Relaxed structures from a DFT study of these cases:
- acetic acid adsorbed on Si(100)-(2×1), with one H on each dimer atom
- the reaction Si-H* + AcOH → Si-OAc* + H2 (AcOH = acetic acid) on Si(100)-(2×1), with one H on each dimer atom
- the reaction AcOH → OAc* + H* (by O-H scission, opening one of the surface's Si-Si bonds; AcOH = acetic acid) on Si(100)-(2×1), with one H on each dimer atom
- the reaction AcOH → C2H4O2* (in which the surface's Si-Si bond parts; AcOH = acetic acid) on Si(100)-(2×1), with one H on each dimer atom

They can include metastable forms and reference structures, such as a clean host or a free molecule. Learned potentials proposed many of the starting structures, and made any amorphous part.

A slab (C2H28O2Si56), relaxed in r2SCAN+rVV10 with the first 32 atoms held:
88
Lattice="10.8715 0 0 0 10.8715 0 0 0 30" pbc="T T F"
H 0.806 0.806 6.006
H 6.239 0.804 6
H 1.912 1.912 6.006
H 7.35 1.914 6
H 3.524 3.524 6.006
H 8.957 3.522 6
H 4.63 4.63 6.006
H 10.068 4.632 6
H 0.804 6.239 6
H 6.242 6.242 6.006
H 7.348 7.348 6.006
H 1.914 7.35 6
H 3.522 8.957 6
H 8.959 8.959 6.006
H 4.632 10.068 6
H 10.066 10.066 6.006
Si 0 0 6.928
Si 5.436 0 6.928
Si 2.718 2.718 6.928
Si 8.154 2.718 6.928
Si 0 5.436 6.928
Si 5.436 5.436 6.928
Si 2.718 8.154 6.928
Si 8.154 8.154 6.928
Si 4.077 1.359 8.287
Si 9.513 1.359 8.287
Si 1.359 4.077 8.287
Si 6.795 4.077 8.287
Si 4.077 6.795 8.287
Si 9.513 6.795 8.287
Si 1.359 9.513 8.287
Si 6.795 9.513 8.287
Si 8.131 0.023 9.643
Si 5.458 2.696 9.643
Si 10.849 2.741 9.643
Si 8.177 5.413 9.643
Si 2.695 5.461 9.644
Si 0.025 8.131 9.644
Si 5.412 8.177 9.644
Si 2.741 10.847 9.644
Si 1.357 1.357 10.917
Si 4.078 4.08 10.917
Si 6.792 6.793 10.917
Si 9.515 9.514 10.917
Si 6.793 1.358 11.081
Si 9.516 4.08 11.082
Si 1.365 6.801 11.086
Si 4.07 9.505 11.085
Si 2.717 2.719 12.228
Si 5.43 5.441 12.238
Si 8.155 8.153 12.227
Si 0.006 10.866 12.238
Si 8.154 2.719 12.475
Si 0.006 5.441 12.482
Si 2.717 8.153 12.503
Si 5.431 10.866 12.476
Si 9.586 1.286 13.714
Si 3.999 1.432 13.715
Si 1.44 4.005 13.722
Si 6.722 4.15 13.715
Si 4.152 6.718 13.746
Si 9.441 6.876 13.721
Si 6.868 9.434 13.715
Si 1.281 9.587 13.746
Si 2.201 0.522 14.938
Si 0.5 2.221 14.932
Si 4.937 3.213 14.931
Si 3.237 4.913 14.947
Si 7.658 5.935 14.932
Si 5.959 7.637 14.938
Si 10.349 8.672 14.946
Si 8.649 10.373 14.931
O 2.703 8.137 16.19
H 2.573 0.197 16.348
H 0.121 2.594 16.329
H 5.316 2.825 16.324
H 8.03 5.558 16.329
H 5.634 8.01 16.348
H 8.26 10.754 16.323
H 2.87 5.24 16.355
H 10.677 8.305 16.355
C 2.756 8.185 17.398
H 4.074 9.513 17.37
H 1.283 6.705 17.789
O 3.588 9.021 18.049
C 1.946 7.36 18.344
H 2.612 6.773 18.978
H 1.371 8.014 19

A slab (C2H28O2Si56), relaxed in r2SCAN+rVV10 with the first 32 atoms held:
88
Lattice="10.8715 0 0 0 10.8715 0 0 0 30" pbc="T T F"
H 0.806 0.806 6.006
H 6.239 0.804 6
H 1.912 1.912 6.006
H 7.35 1.914 6
H 3.524 3.524 6.006
H 8.957 3.522 6
H 4.63 4.63 6.006
H 10.068 4.632 6
H 0.804 6.239 6
H 6.242 6.242 6.006
H 7.348 7.348 6.006
H 1.914 7.35 6
H 3.522 8.957 6
H 8.959 8.959 6.006
H 4.632 10.068 6
H 10.066 10.066 6.006
Si 0 0 6.928
Si 5.436 0 6.928
Si 2.718 2.718 6.928
Si 8.154 2.718 6.928
Si 0 5.436 6.928
Si 5.436 5.436 6.928
Si 2.718 8.154 6.928
Si 8.154 8.154 6.928
Si 4.077 1.359 8.287
Si 9.513 1.359 8.287
Si 1.359 4.077 8.287
Si 6.795 4.077 8.287
Si 4.077 6.795 8.287
Si 9.513 6.795 8.287
Si 1.359 9.513 8.287
Si 6.795 9.513 8.287
Si 8.131 0.023 9.643
Si 5.458 2.697 9.643
Si 10.849 2.74 9.643
Si 8.175 5.414 9.643
Si 2.695 5.46 9.644
Si 0.026 8.13 9.644
Si 5.411 8.177 9.644
Si 2.741 10.846 9.644
Si 1.358 1.355 10.916
Si 4.08 4.081 10.919
Si 6.79 6.792 10.918
Si 9.517 9.514 10.916
Si 6.793 1.359 11.081
Si 9.514 4.079 11.081
Si 1.366 6.801 11.087
Si 4.071 9.506 11.087
Si 2.719 2.716 12.225
Si 5.427 5.445 12.244
Si 8.156 8.153 12.224
Si 0.006 10.866 12.238
Si 8.152 2.72 12.478
Si 0.005 5.439 12.478
Si 2.72 8.152 12.507
Si 5.432 10.867 12.478
Si 9.586 1.286 13.715
Si 4.001 1.434 13.717
Si 1.439 4.002 13.713
Si 6.719 4.153 13.719
Si 9.438 6.871 13.716
Si 6.87 9.433 13.711
Si 1.284 9.588 13.746
Si 4.152 6.721 13.759
Si 2.204 0.524 14.938
Si 0.501 2.222 14.931
Si 4.933 3.217 14.935
Si 3.226 4.912 14.946
Si 7.655 5.94 14.935
Si 5.96 7.646 14.945
Si 10.346 8.67 14.935
Si 8.649 10.372 14.929
H 2.58 0.192 16.346
H 0.126 2.601 16.327
H 5.311 2.834 16.33
H 2.829 5.227 16.348
H 8.038 5.563 16.33
H 5.647 8.045 16.347
O 2.754 8.115 16.292
H 10.675 8.293 16.344
H 8.27 10.746 16.326
C 2.727 8.156 17.5
H 1.359 9.432 17.51
H 4.169 6.637 17.866
O 1.878 8.955 18.175
C 3.599 7.371 18.426
H 4.282 8.054 18.935
H 2.994 6.886 19.192

A slab (C2H28O2Si56), relaxed in r2SCAN+rVV10 with the first 32 atoms held:
88
Lattice="10.8715 0 0 0 10.8715 0 0 0 30" pbc="T T F"
H 0.806 0.806 6.006
H 6.239 0.804 6
H 1.912 1.912 6.006
H 7.35 1.914 6
H 3.524 3.524 6.006
H 8.957 3.522 6
H 4.63 4.63 6.006
H 10.068 4.632 6
H 0.804 6.239 6
H 6.242 6.242 6.006
H 7.348 7.348 6.006
H 1.914 7.35 6
H 3.522 8.957 6
H 8.959 8.959 6.006
H 4.632 10.068 6
H 10.066 10.066 6.006
Si 0 0 6.928
Si 5.436 0 6.928
Si 2.718 2.718 6.928
Si 8.154 2.718 6.928
Si 0 5.436 6.928
Si 5.436 5.436 6.928
Si 2.718 8.154 6.928
Si 8.154 8.154 6.928
Si 4.077 1.359 8.287
Si 9.513 1.359 8.287
Si 1.359 4.077 8.287
Si 6.795 4.077 8.287
Si 4.077 6.795 8.287
Si 9.513 6.795 8.287
Si 1.359 9.513 8.287
Si 6.795 9.513 8.287
Si 8.13 0.023 9.641
Si 5.458 2.696 9.642
Si 10.862 2.736 9.644
Si 8.164 5.418 9.646
Si 2.693 5.461 9.645
Si 0.027 8.127 9.64
Si 5.417 8.166 9.646
Si 2.737 10.86 9.646
Si 1.378 1.378 10.948
Si 4.076 4.079 10.917
Si 6.773 6.776 10.95
Si 9.514 9.508 10.906
Si 6.793 1.36 11.078
Si 9.518 4.08 11.055
Si 1.36 6.796 11.089
Si 4.076 9.513 11.063
Si 8.157 8.149 12.226
Si 0.004 10.865 12.222
Si 2.746 2.749 12.278
Si 5.404 5.408 12.282
Si 8.17 2.726 12.452
Si 10.856 5.431 12.471
Si 2.728 8.166 12.474
Si 5.428 10.863 12.465
Si 9.574 1.268 13.697
Si 4.014 1.42 13.737
Si 1.414 4.016 13.735
Si 6.747 4.136 13.722
Si 4.134 6.734 13.749
Si 9.434 6.87 13.724
Si 6.875 9.44 13.703
Si 1.279 9.585 13.719
Si 2.201 0.503 14.94
Si 0.477 2.198 14.917
Si 7.647 5.944 14.948
Si 5.953 7.664 14.934
Si 10.361 8.661 14.94
Si 8.657 10.361 14.934
Si 5.411 2.762 15.088
Si 2.759 5.382 15.105
H 6.336 1.819 15.78
H 1.812 6.316 15.786
H 2.558 0.137 16.344
H 0.085 2.553 16.316
O 4.694 3.584 16.315
H 8.022 5.577 16.345
H 5.605 8.087 16.322
H 10.734 8.293 16.337
H 8.281 10.745 16.325
C 3.611 4.449 16.607
H 2.27 3.03 16.703
H 4.948 6.036 17.199
O 2.608 3.723 17.283
C 4.12 5.463 17.614
H 3.324 6.145 17.913
H 4.472 4.917 18.492

A slab (C2H28O2Si56), relaxed in r2SCAN+rVV10 with the first 32 atoms held:
88
Lattice="10.8715 0 0 0 10.8715 0 0 0 30" pbc="T T F"
H 0.806 0.806 6.006
H 6.239 0.804 6
H 1.912 1.912 6.006
H 7.35 1.914 6
H 3.524 3.524 6.006
H 8.957 3.522 6
H 4.63 4.63 6.006
H 10.068 4.632 6
H 0.804 6.239 6
H 6.242 6.242 6.006
H 7.348 7.348 6.006
H 1.914 7.35 6
H 3.522 8.957 6
H 8.959 8.959 6.006
H 4.632 10.068 6
H 10.066 10.066 6.006
Si 0 0 6.928
Si 5.436 0 6.928
Si 2.718 2.718 6.928
Si 8.154 2.718 6.928
Si 0 5.436 6.928
Si 5.436 5.436 6.928
Si 2.718 8.154 6.928
Si 8.154 8.154 6.928
Si 4.077 1.359 8.287
Si 9.513 1.359 8.287
Si 1.359 4.077 8.287
Si 6.795 4.077 8.287
Si 4.077 6.795 8.287
Si 9.513 6.795 8.287
Si 1.359 9.513 8.287
Si 6.795 9.513 8.287
Si 8.131 0.025 9.644
Si 5.46 2.695 9.644
Si 10.847 2.741 9.644
Si 8.177 5.412 9.644
Si 2.695 5.458 9.643
Si 0.023 8.131 9.643
Si 5.414 8.176 9.643
Si 2.74 10.849 9.643
Si 1.356 1.357 10.918
Si 4.08 4.079 10.917
Si 6.793 6.792 10.918
Si 9.515 9.515 10.917
Si 6.803 1.367 11.085
Si 9.507 4.071 11.086
Si 1.356 6.792 11.082
Si 4.078 9.514 11.081
Si 10.866 0.005 12.239
Si 2.717 2.719 12.227
Si 5.441 5.43 12.24
Si 8.155 8.153 12.228
Si 5.442 0.006 12.476
Si 8.155 2.719 12.504
Si 10.866 5.431 12.482
Si 2.717 8.153 12.476
Si 9.591 1.285 13.746
Si 4.005 1.437 13.714
Si 1.431 3.997 13.72
Si 6.721 4.155 13.747
Si 4.15 6.721 13.716
Si 9.432 6.868 13.722
Si 6.874 9.441 13.716
Si 1.285 9.585 13.716
Si 2.225 0.498 14.93
Si 0.526 2.198 14.944
Si 4.913 3.234 14.937
Si 3.213 4.936 14.934
Si 7.635 5.96 14.947
Si 5.935 7.66 14.931
Si 10.37 8.652 14.935
Si 8.669 10.353 14.941
O 8.198 2.763 16.171
H 2.61 0.123 16.325
H 5.24 2.859 16.347
H 2.832 5.309 16.33
H 5.557 8.044 16.325
H 10.745 8.271 16.331
H 8.294 10.685 16.349
H 0.206 2.56 16.355
H 7.999 5.638 16.357
H 6.79 1.48 17.405
C 8.173 2.738 17.381
H 9.688 4.192 17.709
O 7.32 1.954 18.065
C 9.047 3.537 18.291
H 9.653 2.861 18.896
H 8.431 4.12 18.977

A slab (C2H28O2Si56), relaxed in r2SCAN+rVV10 with the first 32 atoms held:
88
Lattice="10.8715 0 0 0 10.8715 0 0 0 30" pbc="T T F"
H 0.806 0.806 6.006
H 6.239 0.804 6
H 1.912 1.912 6.006
H 7.35 1.914 6
H 3.524 3.524 6.006
H 8.957 3.522 6
H 4.63 4.63 6.006
H 10.068 4.632 6
H 0.804 6.239 6
H 6.242 6.242 6.006
H 7.348 7.348 6.006
H 1.914 7.35 6
H 3.522 8.957 6
H 8.959 8.959 6.006
H 4.632 10.068 6
H 10.066 10.066 6.006
Si 0 0 6.928
Si 5.436 0 6.928
Si 2.718 2.718 6.928
Si 8.154 2.718 6.928
Si 0 5.436 6.928
Si 5.436 5.436 6.928
Si 2.718 8.154 6.928
Si 8.154 8.154 6.928
Si 4.077 1.359 8.287
Si 9.513 1.359 8.287
Si 1.359 4.077 8.287
Si 6.795 4.077 8.287
Si 4.077 6.795 8.287
Si 9.513 6.795 8.287
Si 1.359 9.513 8.287
Si 6.795 9.513 8.287
Si 8.13 0.023 9.641
Si 5.458 2.696 9.642
Si 10.862 2.736 9.645
Si 8.165 5.418 9.645
Si 2.693 5.461 9.645
Si 0.027 8.127 9.64
Si 5.417 8.166 9.645
Si 2.737 10.861 9.646
Si 1.379 1.379 10.95
Si 4.074 4.077 10.917
Si 6.775 6.778 10.948
Si 9.516 9.51 10.907
Si 6.793 1.359 11.078
Si 9.516 4.079 11.057
Si 1.359 6.795 11.088
Si 4.075 9.511 11.061
Si 8.158 8.151 12.225
Si 0.005 10.866 12.225
Si 2.745 2.749 12.283
Si 5.405 5.407 12.276
Si 8.169 2.723 12.455
Si 10.859 5.428 12.472
Si 2.724 8.169 12.473
Si 5.426 10.862 12.463
Si 9.583 1.276 13.699
Si 4.014 1.418 13.738
Si 1.415 4.017 13.745
Si 6.744 4.138 13.721
Si 4.136 6.735 13.738
Si 9.44 6.875 13.719
Si 6.882 9.449 13.703
Si 1.283 9.591 13.724
Si 0.481 2.202 14.931
Si 7.653 5.946 14.937
Si 5.957 7.666 14.919
Si 10.365 8.663 14.941
Si 8.664 10.367 14.935
Si 2.202 0.508 14.951
Si 5.409 2.759 15.088
Si 2.77 5.384 15.104
H 6.344 1.822 15.775
H 1.834 6.325 15.789
H 2.563 0.132 16.35
H 0.056 2.553 16.318
O 4.661 3.534 16.326
H 8.017 5.583 16.339
H 5.604 8.053 16.32
H 10.732 8.29 16.338
H 8.284 10.747 16.326
C 3.701 4.536 16.611
H 5.027 5.96 16.794
H 2.215 3.061 17.119
O 4.331 5.569 17.337
C 2.692 3.93 17.569
H 1.929 4.658 17.845
H 3.227 3.614 18.466

A slab (C2H26O2Si56), relaxed in r2SCAN+rVV10 with the first 32 atoms held:
86
Lattice="10.8715 0 0 0 10.8715 0 0 0 30" pbc="T T F"
H 0.806 0.806 6.006
H 6.239 0.804 6
H 1.912 1.912 6.006
H 7.35 1.914 6
H 3.524 3.524 6.006
H 8.957 3.522 6
H 4.63 4.63 6.006
H 10.068 4.632 6
H 0.804 6.239 6
H 6.242 6.242 6.006
H 7.348 7.348 6.006
H 1.914 7.35 6
H 3.522 8.957 6
H 8.959 8.959 6.006
H 4.632 10.068 6
H 10.066 10.066 6.006
Si 0 0 6.928
Si 5.436 0 6.928
Si 2.718 2.718 6.928
Si 8.154 2.718 6.928
Si 0 5.436 6.928
Si 5.436 5.436 6.928
Si 2.718 8.154 6.928
Si 8.154 8.154 6.928
Si 4.077 1.359 8.287
Si 9.513 1.359 8.287
Si 1.359 4.077 8.287
Si 6.795 4.077 8.287
Si 4.077 6.795 8.287
Si 9.513 6.795 8.287
Si 1.359 9.513 8.287
Si 6.795 9.513 8.287
Si 8.132 0.023 9.645
Si 5.46 2.695 9.645
Si 10.847 2.741 9.64
Si 8.176 5.413 9.645
Si 2.695 5.461 9.643
Si 0.022 8.132 9.645
Si 5.415 8.174 9.644
Si 2.743 10.848 9.644
Si 1.355 1.359 10.912
Si 4.074 4.077 10.916
Si 6.796 6.793 10.924
Si 9.51 9.51 10.922
Si 6.794 1.357 11.085
Si 9.513 4.074 11.082
Si 1.36 6.797 11.084
Si 4.086 9.517 11.082
Si 0.002 0 12.232
Si 2.711 2.718 12.225
Si 5.431 5.433 12.238
Si 8.146 8.16 12.243
Si 8.159 2.711 12.484
Si 10.868 5.436 12.48
Si 2.725 8.16 12.479
Si 5.443 10.87 12.492
Si 9.592 1.276 13.73
Si 3.998 1.433 13.71
Si 1.431 4.005 13.718
Si 6.73 4.151 13.727
Si 4.156 6.731 13.726
Si 9.437 6.87 13.721
Si 1.293 9.593 13.72
Si 6.878 9.446 13.75
Si 2.214 0.516 14.941
Si 0.509 2.215 14.94
Si 4.899 3.242 14.894
Si 3.211 4.95 14.936
Si 7.647 5.948 14.947
Si 10.382 8.654 14.934
Si 5.944 7.653 14.955
Si 8.683 10.353 14.959
O 5.816 0.736 16.067
H 2.596 0.144 16.337
H 0.132 2.592 16.336
H 2.852 5.299 16.344
H 8.028 5.564 16.34
H 10.767 8.27 16.326
H 5.562 8.014 16.352
H 8.37 10.709 16.372
O 5.262 2.862 16.525
C 5.679 1.632 16.871
C 5.951 1.512 18.337
H 6.27 0.502 18.575
H 6.724 2.229 18.618
H 5.054 1.772 18.9

A slab (C2H26O2Si56), relaxed in r2SCAN+rVV10 with the first 32 atoms held:
86
Lattice="10.8715 0 0 0 10.8715 0 0 0 30" pbc="T T F"
H 0.806 0.806 6.006
H 6.239 0.804 6
H 1.912 1.912 6.006
H 7.35 1.914 6
H 3.524 3.524 6.006
H 8.957 3.522 6
H 4.63 4.63 6.006
H 10.068 4.632 6
H 0.804 6.239 6
H 6.242 6.242 6.006
H 7.348 7.348 6.006
H 1.914 7.35 6
H 3.522 8.957 6
H 8.959 8.959 6.006
H 4.632 10.068 6
H 10.066 10.066 6.006
Si 0 0 6.928
Si 5.436 0 6.928
Si 2.718 2.718 6.928
Si 8.154 2.718 6.928
Si 0 5.436 6.928
Si 5.436 5.436 6.928
Si 2.718 8.154 6.928
Si 8.154 8.154 6.928
Si 4.077 1.359 8.287
Si 9.513 1.359 8.287
Si 1.359 4.077 8.287
Si 6.795 4.077 8.287
Si 4.077 6.795 8.287
Si 9.513 6.795 8.287
Si 1.359 9.513 8.287
Si 6.795 9.513 8.287
Si 8.131 0.022 9.645
Si 5.459 2.694 9.645
Si 10.852 2.739 9.644
Si 8.177 5.411 9.643
Si 2.693 5.459 9.643
Si 0.022 8.132 9.644
Si 5.413 8.179 9.64
Si 2.741 10.85 9.645
Si 1.362 1.359 10.925
Si 4.077 4.08 10.916
Si 6.796 6.8 10.91
Si 9.515 9.516 10.922
Si 6.797 1.359 11.086
Si 9.509 4.067 11.081
Si 1.357 6.794 11.084
Si 4.081 9.514 11.082
Si 10.866 0.008 12.243
Si 2.723 2.722 12.241
Si 5.435 5.445 12.223
Si 8.154 8.153 12.233
Si 8.156 2.71 12.492
Si 10.864 5.429 12.477
Si 2.718 8.159 12.479
Si 5.443 10.868 12.487
Si 9.579 1.275 13.75
Si 4.005 1.425 13.733
Si 1.421 3.998 13.724
Si 6.719 4.157 13.706
Si 4.149 6.725 13.716
Si 9.433 6.86 13.719
Si 6.879 9.433 13.732
Si 1.284 9.589 13.721
Si 2.205 0.507 14.948
Si 4.91 3.262 14.895
Si 3.2 4.947 14.934
Si 7.637 5.939 14.938
Si 5.939 7.644 14.94
Si 10.373 8.642 14.932
Si 0.5 2.211 14.954
Si 8.674 10.341 14.96
O 7.386 2.29 16.05
H 2.586 0.126 16.342
H 2.851 5.308 16.341
H 8.009 5.553 16.334
H 5.561 8.019 16.336
H 10.759 8.257 16.324
H 0.139 2.593 16.351
H 8.323 10.649 16.374
O 5.295 2.938 16.534
C 6.521 2.508 16.871
C 6.69 2.351 18.349
H 7.65 1.892 18.566
H 5.874 1.756 18.758
H 6.637 3.336 18.817

A slab (C2H28O2Si56), relaxed in r2SCAN+rVV10 with the first 32 atoms held:
88
Lattice="10.8715 0 0 0 10.8715 0 0 0 30" pbc="T T F"
H 0.806 0.806 6.006
H 6.239 0.804 6
H 1.912 1.912 6.006
H 7.35 1.914 6
H 3.524 3.524 6.006
H 8.957 3.522 6
H 4.63 4.63 6.006
H 10.068 4.632 6
H 0.804 6.239 6
H 6.242 6.242 6.006
H 7.348 7.348 6.006
H 1.914 7.35 6
H 3.522 8.957 6
H 8.959 8.959 6.006
H 4.632 10.068 6
H 10.066 10.066 6.006
Si 0 0 6.928
Si 5.436 0 6.928
Si 2.718 2.718 6.928
Si 8.154 2.718 6.928
Si 0 5.436 6.928
Si 5.436 5.436 6.928
Si 2.718 8.154 6.928
Si 8.154 8.154 6.928
Si 4.077 1.359 8.287
Si 9.513 1.359 8.287
Si 1.359 4.077 8.287
Si 6.795 4.077 8.287
Si 4.077 6.795 8.287
Si 9.513 6.795 8.287
Si 1.359 9.513 8.287
Si 6.795 9.513 8.287
Si 8.13 0.026 9.646
Si 5.459 2.696 9.641
Si 10.858 2.718 9.643
Si 8.169 5.433 9.642
Si 2.695 5.461 9.642
Si 0.026 8.129 9.646
Si 5.428 8.171 9.645
Si 2.723 10.855 9.645
Si 4.078 4.08 10.913
Si 9.517 9.515 10.918
Si 1.333 1.329 10.966
Si 9.513 4.074 11.032
Si 6.819 6.822 10.96
Si 4.072 9.511 11.045
Si 6.792 1.362 11.084
Si 1.363 6.796 11.086
Si 2.714 2.718 12.226
Si 5.44 5.442 12.233
Si 8.191 8.201 12.293
Si 10.836 10.823 12.311
Si 8.163 2.75 12.447
Si 10.864 5.401 12.441
Si 2.743 8.165 12.467
Si 5.405 10.863 12.451
Si 9.563 1.332 13.726
Si 3.995 1.435 13.709
Si 1.437 4.002 13.715
Si 6.723 4.156 13.716
Si 4.159 6.721 13.724
Si 9.454 6.821 13.711
Si 6.83 9.468 13.733
Si 1.326 9.566 13.769
Si 0.51 2.221 14.944
Si 4.931 3.221 14.924
Si 3.233 4.923 14.931
Si 7.647 5.94 14.948
Si 8.063 0.103 15.047
Si 2.225 0.521 14.966
Si 5.943 7.65 14.952
Si 0.176 7.932 15.016
H 1.189 6.904 15.383
H 7.09 1.077 15.627
H 8.738 10.307 16.188
H 0.137 2.608 16.339
H 5.296 2.851 16.323
H 2.87 5.28 16.334
H 8.023 5.557 16.341
H 5.565 8.012 16.349
H 2.636 0.2 16.359
O 10.282 8.395 16.461
O 1.38 8.916 17.389
C 0.181 8.815 17.49
H 9.546 9.933 18.479
C 10.248 9.129 18.71
H 9.653 8.26 18.993
H 0.032 9.426 19.522

A slab (C2H28O2Si56), relaxed in r2SCAN+rVV10 with the first 32 atoms held:
88
Lattice="10.8715 0 0 0 10.8715 0 0 0 30" pbc="T T F"
H 0.806 0.806 6.006
H 6.239 0.804 6
H 1.912 1.912 6.006
H 7.35 1.914 6
H 3.524 3.524 6.006
H 8.957 3.522 6
H 4.63 4.63 6.006
H 10.068 4.632 6
H 0.804 6.239 6
H 6.242 6.242 6.006
H 7.348 7.348 6.006
H 1.914 7.35 6
H 3.522 8.957 6
H 8.959 8.959 6.006
H 4.632 10.068 6
H 10.066 10.066 6.006
Si 0 0 6.928
Si 5.436 0 6.928
Si 2.718 2.718 6.928
Si 8.154 2.718 6.928
Si 0 5.436 6.928
Si 5.436 5.436 6.928
Si 2.718 8.154 6.928
Si 8.154 8.154 6.928
Si 4.077 1.359 8.287
Si 9.513 1.359 8.287
Si 1.359 4.077 8.287
Si 6.795 4.077 8.287
Si 4.077 6.795 8.287
Si 9.513 6.795 8.287
Si 1.359 9.513 8.287
Si 6.795 9.513 8.287
Si 8.132 0.023 9.643
Si 5.458 2.696 9.643
Si 10.849 2.741 9.643
Si 8.177 5.413 9.643
Si 2.695 5.461 9.644
Si 0.025 8.131 9.644
Si 5.412 8.177 9.644
Si 2.741 10.847 9.644
Si 1.357 1.357 10.918
Si 4.078 4.08 10.917
Si 6.793 6.793 10.918
Si 9.516 9.514 10.918
Si 6.794 1.358 11.081
Si 9.516 4.08 11.082
Si 1.365 6.801 11.087
Si 4.07 9.505 11.085
Si 2.716 2.72 12.228
Si 5.43 5.442 12.239
Si 8.155 8.152 12.228
Si 0.006 10.866 12.24
Si 8.155 2.719 12.476
Si 0.006 5.441 12.482
Si 2.718 8.153 12.504
Si 5.431 10.866 12.476
Si 9.586 1.286 13.717
Si 3.999 1.432 13.713
Si 1.44 4.006 13.723
Si 6.723 4.151 13.715
Si 4.152 6.718 13.747
Si 9.441 6.875 13.723
Si 6.867 9.434 13.716
Si 1.281 9.587 13.747
Si 2.203 0.522 14.936
Si 0.501 2.222 14.934
Si 4.938 3.212 14.93
Si 3.239 4.913 14.947
Si 7.658 5.936 14.935
Si 5.958 7.637 14.941
Si 10.348 8.673 14.948
Si 8.648 10.373 14.932
O 2.684 8.131 16.181
H 2.581 0.196 16.345
H 0.125 2.597 16.331
H 5.318 2.825 16.323
H 8.036 5.559 16.33
H 8.262 10.749 16.327
H 2.875 5.237 16.357
H 5.625 8.008 16.35
H 10.673 8.308 16.357
C 2.717 8.166 17.39
H 3.998 9.532 17.4
H 1.348 6.582 17.744
O 3.522 9.008 18.064
C 1.892 7.33 18.312
H 1.19 7.976 18.843
H 2.528 6.859 19.062

A slab (C2H28O2Si56), relaxed in r2SCAN+rVV10 with the first 32 atoms held:
88
Lattice="10.8715 0 0 0 10.8715 0 0 0 30" pbc="T T F"
H 0.806 0.806 6.005
H 6.239 0.804 6
H 1.912 1.912 6.005
H 7.35 1.914 6
H 3.524 3.524 6.005
H 8.957 3.522 6
H 4.63 4.63 6.005
H 10.068 4.632 6
H 0.804 6.239 6
H 6.242 6.242 6.005
H 7.348 7.348 6.005
H 1.914 7.35 6
H 3.522 8.957 6
H 8.959 8.959 6.005
H 4.632 10.068 6
H 10.066 10.066 6.005
Si 0 0 6.928
Si 5.436 0 6.928
Si 2.718 2.718 6.928
Si 8.154 2.718 6.928
Si 0 5.436 6.928
Si 5.436 5.436 6.928
Si 2.718 8.154 6.928
Si 8.154 8.154 6.928
Si 4.077 1.359 8.287
Si 9.513 1.359 8.287
Si 1.359 4.077 8.287
Si 6.795 4.077 8.287
Si 4.077 6.795 8.287
Si 9.513 6.795 8.287
Si 1.359 9.513 8.287
Si 6.795 9.513 8.287
Si 8.129 0.026 9.645
Si 5.461 2.693 9.641
Si 8.174 5.424 9.648
Si 2.694 5.456 9.641
Si 0.022 8.129 9.644
Si 5.435 8.168 9.638
Si 2.723 10.857 9.642
Si 10.85 2.736 9.65
Si 4.077 4.073 10.912
Si 9.508 9.511 10.917
Si 1.333 1.342 10.952
Si 6.817 6.81 10.953
Si 4.087 9.516 11.03
Si 6.798 1.364 11.086
Si 9.514 4.086 11.075
Si 1.354 6.788 11.079
Si 2.711 2.719 12.231
Si 5.445 5.425 12.228
Si 8.177 8.188 12.287
Si 10.84 10.833 12.282
Si 5.408 -0.001 12.449
Si 2.764 8.144 12.419
Si 8.166 2.731 12.479
Si 10.857 5.441 12.493
Si 4.001 1.439 13.715
Si 1.426 3.996 13.724
Si 6.729 4.159 13.73
Si 4.152 6.708 13.698
Si 6.808 9.448 13.717
Si 1.363 9.558 13.674
Si 9.568 1.288 13.753
Si 9.444 6.886 13.776
Si 2.227 0.49 14.931
Si 0.521 2.195 14.947
Si 4.929 3.23 14.932
Si 3.222 4.928 14.927
Si 5.904 7.647 14.947
Si 7.623 5.961 14.963
Si 0.015 8.252 15.063
Si 8.128 10.835 15.065
H 7.196 0.899 15.768
H 0.868 7.312 15.85
O 10.289 9.341 16.165
H 2.604 0.108 16.325
H 0.173 2.579 16.349
H 5.29 2.857 16.333
H 2.858 5.312 16.324
H 5.458 8.004 16.323
H 7.978 5.572 16.362
C 9.004 9.827 16.492
O 8.134 8.74 16.764
H 9.841 0.665 17.512
H 8.413 8.333 17.597
C 9.186 10.692 17.727
H 8.225 0.194 18.078
H 9.656 10.093 18.515
